Relaxed surfaces of Ge5Se5P6 (Pm)

Miller indices refer to the conventional cell with roughly a = 4.4 Å, b = 19.6 Å, c = 16.8 Å, beta = 90.1°. A slab's termination, or an adsorbate's site, needn't be the most stable one. Unless it was free, the lattice is the bulk crystal's, which may come from another functional.

A (001) slab (20 Ge, 24 P and 20 Se atoms), relaxed in r2SCAN+rVV10 with the first 20 atoms held:
64
Lattice="4.4348 0 0 0 19.5143 0 0 0 27.4797" pbc="T T F"
Ge 0.627 0 12.288
Ge 0.605 3.905 12.29
Ge 0.562 7.81 12.28
Ge 0.562 11.704 12.28
Ge 0.605 15.61 12.29
Se 3.353 1.948 12.412
Se 3.316 5.848 12.413
Se 3.289 9.757 12.418
Se 3.316 13.666 12.413
Se 3.353 17.566 12.412
Se 1.142 0 14.777
Se 1.121 3.9 14.772
Se 1.085 7.804 14.754
Se 1.085 11.71 14.754
Se 1.121 15.614 14.772
Ge 2.842 1.955 14.903
Ge 2.81 5.863 14.898
Ge 2.788 9.757 14.897
Ge 2.81 13.652 14.898
Ge 2.842 17.559 14.903
P 4.332 0 6.913
P 2.866 1.631 6.913
P 4.347 3.251 6.933
P 2.893 4.892 6.948
P 2.893 14.622 6.948
P 4.347 16.263 6.933
P 2.866 17.883 6.913
P 4.379 6.507 6.991
P 2.918 8.14 7.002
P 4.397 9.757 7.03
P 2.918 11.375 7.002
P 4.379 13.007 6.991
P 0.641 0 9.038
P 2.129 1.617 9.038
P 2.129 17.897 9.038
P 0.659 3.247 9.055
P 2.158 4.856 9.069
P 0.696 6.494 9.109
P 2.184 8.117 9.122
P 0.715 9.757 9.148
P 2.184 11.397 9.122
P 0.696 13.02 9.109
P 2.158 14.659 9.069
P 0.659 16.267 9.055
Ge 2.83 0 17.912
Ge 2.829 3.904 17.91
Ge 2.829 7.806 17.908
Ge 2.829 11.708 17.908
Ge 2.829 15.61 17.91
Se 1.119 1.952 18.049
Se 1.117 5.855 18.045
Se 1.116 9.757 18.042
Se 1.117 13.659 18.045
Se 1.119 17.563 18.049
Se 3.356 0 20.383
Se 3.355 3.904 20.381
Se 3.353 7.807 20.378
Se 3.353 11.708 20.378
Se 3.355 15.61 20.381
Ge 0.627 1.952 20.514
Ge 0.626 5.856 20.509
Ge 0.625 9.757 20.507
Ge 0.626 13.659 20.509
Ge 0.627 17.562 20.514

A (001) slab (20 Ge, 24 P and 20 Se atoms), relaxed in r2SCAN+rVV10 with the first 24 atoms held:
64
Lattice="4.4348 0 0 0 19.5143 0 0 0 27.6548" pbc="T T F"
P 4.214 0 12.757
P 2.744 1.631 12.76
P 4.25 3.235 12.762
P 2.806 4.886 12.759
P 4.318 6.487 12.768
P 2.863 8.134 12.752
P 4.35 9.757 12.771
P 2.863 11.381 12.752
P 4.318 13.028 12.768
P 2.806 14.629 12.759
P 4.25 16.28 12.762
P 2.744 17.883 12.76
P 0.517 0 14.9
P 2.007 1.617 14.9
P 0.553 3.261 14.897
P 2.067 4.859 14.889
P 0.622 6.511 14.896
P 2.124 8.121 14.88
P 0.655 9.757 14.899
P 2.124 11.393 14.88
P 0.622 13.003 14.896
P 2.067 14.655 14.889
P 0.553 16.254 14.897
P 2.007 17.898 14.9
Ge 0.628 0 6.97
Ge 0.609 3.911 6.979
Ge 0.576 7.813 6.99
Ge 0.576 11.702 6.99
Ge 0.609 15.603 6.979
Se 3.352 1.951 7.056
Se 3.317 5.853 7.078
Se 3.295 9.757 7.102
Se 3.317 13.661 7.078
Se 3.352 17.564 7.056
Se 1.121 0 9.451
Ge 2.824 1.95 9.54
Se 1.101 3.896 9.456
Se 1.061 7.801 9.459
Se 1.061 11.714 9.459
Se 1.101 15.619 9.456
Ge 2.824 17.564 9.54
Ge 2.786 5.857 9.552
Ge 2.756 9.757 9.57
Ge 2.786 13.657 9.552
Ge 0.617 0 18.118
Ge 0.596 3.902 18.113
Ge 0.552 7.808 18.088
Ge 0.552 11.706 18.088
Ge 0.596 15.613 18.113
Se 3.337 1.947 18.205
Se 3.302 5.845 18.195
Se 3.275 9.757 18.192
Se 3.302 13.669 18.195
Se 3.337 17.568 18.205
Se 1.145 0 20.605
Se 1.124 3.902 20.593
Se 1.088 7.805 20.558
Se 1.088 11.709 20.558
Se 1.124 15.612 20.593
Ge 2.844 1.956 20.685
Ge 2.813 5.865 20.668
Ge 2.792 9.757 20.661
Ge 2.813 13.65 20.668
Ge 2.844 17.558 20.685
